Relaxed structures: Ge/GaAs0.75Sb0.25 on In0.25Ga0.75As(110)

Each layer is strained to the substrate's lattice, and an alloy is one quasirandom cell.

Bulk GaAs0.75Sb0.25, strained in its (110) plane (12 As, 16 Ga and 4 Sb atoms), relaxed in r2SCAN+rVV10:
32
Lattice="8.1459 0 0 0 11.52 0 0 0 8.1654" pbc="T T T"
Ga 0.016 0.003 1.042
As 2.02 4.291 1.067
As 6.125 4.291 1.083
Ga 0.004 5.706 1.128
Ga 4.068 5.688 1.11
As 2.022 10.105 1.068
As 6.125 10.103 1.066
Ga 4.061 11.448 1.122
As 0.012 1.414 3.047
As 4.056 1.413 3.044
Ga 6.11 2.757 2.986
As 0.015 7.223 3.042
As 4.056 7.219 3.043
Ga 2.021 8.638 3.044
Ga 2.029 2.832 3.056
Ga 6.123 8.618 3.06
Ga 0.09 5.786 4.993
Ga 3.977 5.762 5.009
Ga 4.075 11.471 4.998
Ga 0 0.025 5.083
As 2.017 4.291 5.055
Sb 6.122 4.296 5.069
As 2.022 10.107 5.052
As 6.125 10.105 5.053
Ga 1.954 2.948 7.147
Ga 6.109 8.797 7.14
As 0.02 1.416 7.163
Sb 4.064 1.415 7.158
Ga 6.205 2.881 7.247
Sb 0.016 7.223 7.159
Sb 4.055 7.224 7.157
Ga 2.036 8.824 7.155

A superlattice of the two layers (24 As, 32 Ga, 64 Ge and 8 Sb atoms), relaxed in r2SCAN:
128
Lattice="8.1459 0 0 0 11.52 0 0 0 32.1939" pbc="T T T"
Ge 0.007 0.059 1.035
Ge 2.014 4.332 0.982
Ge 6.133 4.328 1.028
Ge 6.124 10.15 0.975
Ge 2.024 10.157 1.012
Ge 0.002 5.749 1.125
Ge 4.072 5.71 1.087
Ge 4.07 11.505 1.146
Ge 4.077 1.53 3.042
Ge 8.143 1.535 3.005
Ge 2.037 2.936 3.005
Ge 6.11 2.945 3.043
Ge 4.076 7.271 2.994
Ge 8.144 7.279 3.033
Ge 2.03 8.689 2.988
Ge 6.118 8.699 2.974
Ge 0.001 0.038 4.967
Ge 4.072 0.048 5
Ge 2.039 4.396 4.989
Ge 6.107 4.399 5.016
Ge 0 5.813 5.006
Ge 4.074 5.824 4.991
Ge 2.041 10.138 4.983
Ge 6.106 10.141 4.978
Ge 0 1.503 6.957
Ge 4.072 1.505 6.98
Ge 2.037 2.931 6.973
Ge 6.109 2.928 6.985
Ge 0.001 7.271 6.983
Ge 4.072 7.272 6.977
Ge 2.036 8.692 6.979
Ge 6.11 8.692 6.975
Ge 0 0.051 8.949
Ge 4.072 0.049 8.958
Ge 2.035 4.384 8.966
Ge 6.11 4.384 8.968
Ge -0.001 5.809 8.959
Ge 4.073 5.808 8.955
Ge 2.036 10.148 8.965
Ge 6.109 10.148 8.964
Ge 0 1.504 10.937
Ge 4.072 1.504 10.937
Ge 0 7.267 10.937
Ge 4.071 7.267 10.937
Ge 2.036 2.928 10.956
Ge 6.108 2.925 10.95
Ge 2.035 8.691 10.953
Ge 6.109 8.69 10.956
Ge 0 0.061 12.931
Ge 4.071 0.061 12.922
Ge 2.035 4.396 12.942
Ge 6.109 4.398 12.922
Ge 4.073 5.819 12.922
Ge 8.144 5.818 12.918
Ge 2.036 10.155 12.939
Ge 6.108 10.158 12.944
Ge 4.076 1.468 14.93
Ge 8.141 1.467 14.95
Ge 2.036 2.884 14.896
Ge 6.108 2.892 14.868
Ge 4.075 7.217 14.939
Ge 8.142 7.216 14.932
Ge 2.035 8.628 14.881
Ge 6.109 8.639 14.894
Ga 4.066 11.466 16.839
As 2.037 4.282 16.936
As 6.106 4.275 16.904
Ga 0 5.717 16.861
Ga 4.071 5.728 16.881
As 2.039 10.037 16.901
As 6.106 10.033 16.934
Ga 0.006 11.461 16.871
Ga 6.108 2.691 18.792
As 0.015 1.338 18.891
As 4.053 1.337 18.85
Ga 2.031 2.771 18.896
As 0.018 7.162 18.854
As 4.053 7.157 18.894
Ga 2.029 8.582 18.895
Ga 6.115 8.55 18.924
Ga 0.091 5.729 20.809
Ga 3.975 5.693 20.845
Ga 4.075 11.413 20.82
As 2.013 4.228 20.89
Sb 6.125 4.233 20.877
As 2.019 10.057 20.891
As 6.127 10.054 20.893
Ga 0 11.497 20.933
As 0.02 1.36 23.007
Sb 4.065 1.358 22.982
Ga 1.953 2.888 22.979
Sb 0.015 7.162 22.982
Sb 4.057 7.162 22.988
Ga 6.109 8.738 22.969
Ga 2.036 8.762 22.984
Ga 6.207 2.821 23.062
Ga 0.016 11.462 25.043
As 2.021 4.235 25.052
As 6.125 4.232 25.063
Ga 0.003 5.646 25.119
Ga 4.07 5.628 25.105
As 2.024 10.046 25.056
As 6.125 10.043 25.051
Ga 4.063 11.391 25.114
As 0.013 1.357 27.041
As 4.058 1.355 27.04
Ga 6.111 2.702 26.969
Ga 2.03 2.773 27.029
As 0.016 7.161 27.038
As 4.058 7.156 27.039
Ga 2.024 8.574 27.021
Ga 6.123 8.556 27.033
As 2.018 4.223 29.022
Ga 0.091 5.713 28.988
Ga 3.975 5.693 29.001
As 2.024 10.039 29.02
As 6.124 10.036 29.014
Ga 4.075 11.4 28.989
Sb 6.12 4.227 29.061
Ga 0.001 11.468 29.061
As 0.022 1.383 31.122
Sb 4.064 1.395 31.137
Ga 1.947 2.943 31.149
Sb 0.021 7.213 31.131
Sb 4.051 7.211 31.124
Ga 6.108 8.797 31.136
Ga 2.038 8.84 31.168
Ga 6.214 2.86 31.277
